Relaxed crystal structures

GaAlF6 (Imma), relaxed in r2SCAN+rVV10:
{"group": "Imma", "cell": {"a": 7.021, "b": 6.861, "c": 9.819}, "sites": [["Al", "4a", 0, 0, 0], ["Ga", "4c", 0.25, 0.25, 0.25], ["F", "4e", 0, 0.25, -0.0553], ["F", "4e", 0, 0.25, 0.3204], ["F", "16j", 0.182, 0.0553, 0.1237]]}

NaAsF6 (Pn-3), relaxed in r2SCAN+rVV10:
{"group": "Pn-3", "origin": 2, "cell": {"a": 7.646}, "sites": [["Na", "4b", 0, 0, 0], ["As", "4c", 0.5, 0.5, 0.5], ["F", "24h", 0.2855, 0.0584, -0.0463]]}

LiAsF6 (Fm-3m), relaxed in r2SCAN+rVV10:
{"group": "Fm-3m", "cell": {"a": 7.45}, "sites": [["Li", "4a", 0, 0, 0], ["As", "4b", 0.5, 0.5, 0.5], ["F", "24e", 0.2674, 0, 0]]}

GaAlF6 (R-3), relaxed in r2SCAN+rVV10:
{"group": "R-3", "cell": {"a": 4.82, "c": 12.805}, "sites": [["Ga", "3a", 0, 0, 0], ["Al", "3b", 0, 0, 0.5], ["F", "18f", 0.0442, 0.3249, 0.5814]]}

MgSiF6 (Imma), relaxed in r2SCAN+rVV10:
{"group": "Imma", "cell": {"a": 7.014, "b": 6.81, "c": 10.027}, "sites": [["Si", "4a", 0, 0, 0], ["Mg", "4c", 0.25, 0.25, 0.25], ["F", "4e", 0, 0.25, -0.0517], ["F", "4e", 0, 0.25, 0.3162], ["F", "16j", 0.1676, 0.0466, 0.112]]}

GaAlF6 (C2/m), relaxed in r2SCAN+rVV10:
{"group": "C2/m", "cell": {"a": 12.047, "b": 7.03, "c": 7.124, "beta": 89.73}, "sites": [["Ga", "2b", 0, 0.5, 0], ["Al", "4e", 0.25, 0.25, 0], ["Al", "2d", 0, 0.5, 0.5], ["Ga", "4f", 0.25, 0.25, 0.5], ["F", "4i", 0.2218, 0, -0.0457], ["F", "4i", 0.209, 0, 0.5539], ["F", "8j", 0.3934, 0.1917, 0.0451], ["F", "8j", 0.3983, 0.1805, 0.4544], ["F", "4i", 0.5399, 0, 0.2553], ["F", "8j", 0.2173, 0.2114, 0.244]]}
